Relaxed surfaces of BaCdFP (P63mc)

Miller indices refer to the conventional cell with roughly a = 4.3 Å, c = 11.4 Å. A slab's termination, or an adsorbate's site, needn't be the most stable one. Unless it was free, the lattice is the bulk crystal's, which may come from another functional.

A (0001) slab (2 Ba, 2 Cd, 2 F and 2 P atoms), relaxed in r2SCAN with the first 4 atoms held:
8
Lattice="4.4215 0 0 -2.2108 3.8292 0 0 0 24.8035" pbc="T T F"
Ba 0 2.553 10.595
F 0 0 11.163
Cd 0 0 13.64
P 0 2.553 14.073
Cd 0 0 7.934
P 2.211 1.276 8.444
Ba 2.211 1.276 16.232
F 0 0 17.037

A (10-10) slab (6 Ba, 6 Cd, 6 F and 6 P atoms), relaxed in r2SCAN:
24
Lattice="4.4215 0 0 0 11.4801 0 0 0 27.2875" pbc="T T F"
F 0 0.655 8.145
Cd 0 2.888 8.571
P 2.211 3.794 9.126
Ba 2.211 11.214 9.159
Ba 0 6.004 10.463
P 0 9.251 10.519
F 2.211 0.698 11.574
Cd 2.211 3.208 11.683
F 2.211 6.405 11.77
Cd 2.211 8.891 11.837
Ba 0 0.123 12.938
P 0 3.649 12.913
Ba 2.211 5.864 14.349
P 2.211 9.389 14.374
F 0 0.665 15.518
Cd 0 3.151 15.451
Cd 0 8.948 15.604
F 0 6.438 15.714
Ba 2.211 0.264 16.824
P 2.211 3.511 16.769
Ba 0 5.474 18.128
P 0 9.534 18.161
Cd 2.211 8.628 18.717
F 2.211 6.395 19.142

A (11-20) slab (10 Ba, 10 Cd, 10 F and 10 P atoms), relaxed in r2SCAN:
40
Lattice="7.6583 0 0 0 11.4801 0 0 0 24.6431" pbc="T T F"
P 2.79 3.407 7.748
P 4.868 9.147 7.748
Ba 2.626 0.071 7.839
Ba 5.032 5.811 7.839
F 0.215 0.719 8.139
F 7.443 6.459 8.139
Cd 0.516 3.045 8.521
Cd 7.143 8.785 8.521
Ba 6.335 0.207 10.084
F 3.765 0.602 10.074
Cd 3.758 3.138 10.071
P 6.362 3.603 10.132
Ba 1.323 5.947 10.084
F 3.893 6.342 10.074
Cd 3.9 8.878 10.071
P 1.297 9.343 10.132
Ba 2.518 0.118 12.322
F 7.617 0.704 12.322
Cd 0.043 3.203 12.322
P 2.59 3.581 12.322
Ba 5.14 5.858 12.322
F 0.041 6.444 12.322
Cd 7.616 8.943 12.322
P 5.068 9.321 12.322
P 6.362 3.603 14.511
P 1.297 9.343 14.511
Ba 6.335 0.207 14.559
F 3.765 0.602 14.569
Cd 3.758 3.138 14.572
Ba 1.323 5.947 14.559
F 3.893 6.342 14.569
Cd 3.9 8.878 14.572
Cd 0.516 3.045 16.122
Cd 7.143 8.785 16.122
F 0.215 0.719 16.504
F 7.443 6.459 16.504
Ba 2.626 0.071 16.805
Ba 5.032 5.811 16.805
P 2.79 3.407 16.895
P 4.868 9.147 16.895

A (21-30) slab (16 Ba, 16 Cd, 16 F and 16 P atoms), relaxed in r2SCAN:
64
Lattice="11.4801 0 0 0 11.6983 0 0 0 27.3783" pbc="T T F"
F 0.664 11.589 8.041
P 3.42 8.943 8.226
Ba 11.426 9.169 8.36
Cd 2.973 11.301 8.53
Ba 5.838 6.776 8.815
P 9.147 6.892 8.766
F 0.76 4.029 9.619
F 6.431 4.45 9.555
P 3.698 1.58 9.808
Ba 11.427 1.613 9.751
Cd 8.752 4.793 9.906
Cd 3.018 3.923 9.993
Ba 5.999 10.851 10.265
P 9.29 10.868 10.269
F 0.629 8.422 10.73
Cd 3.146 8.47 10.696
F 6.327 8.344 10.786
Cd 8.891 8.383 10.838
Ba 0.172 5.922 11.238
P 3.603 5.935 11.288
Ba 5.939 3.293 11.764
P 9.309 3.298 11.812
F 0.676 0.878 12.143
Cd 3.18 0.802 12.233
F 6.427 0.769 12.241
Cd 8.899 0.715 12.251
P 3.628 10.009 12.693
Ba 0.104 10.062 12.694
Ba 5.886 7.517 13.234
P 9.327 7.527 13.25
F 0.692 5.035 13.662
Cd 3.188 4.996 13.673
F 6.432 4.992 13.717
Cd 8.928 5.032 13.705
Ba 0.146 2.511 14.145
P 3.587 2.5 14.128
P 9.368 0.018 14.685
Ba 5.844 11.663 14.685
Cd 8.92 9.225 15.145
F 0.687 9.258 15.138
Cd 3.159 9.312 15.128
F 6.416 9.149 15.235
Ba 0.199 6.734 15.614
P 3.569 6.729 15.566
Ba 5.912 4.105 16.14
P 9.343 4.092 16.09
Cd 3.151 1.644 16.541
F 6.369 1.605 16.648
F 0.587 1.683 16.592
Cd 8.886 1.557 16.682
Ba 0.259 10.874 17.113
P 3.55 10.858 17.109
Cd 8.758 6.104 17.386
Cd 3.012 5.234 17.472
Ba 5.687 8.414 17.628
P 9.438 8.447 17.57
F 0.691 5.577 17.823
F 6.5 5.998 17.759
P 3.407 3.135 18.612
Ba 0.098 3.251 18.564
Cd 8.713 10.424 18.849
Ba 5.686 0.858 19.018
P 9.16 1.084 19.152
F 6.404 10.136 19.337
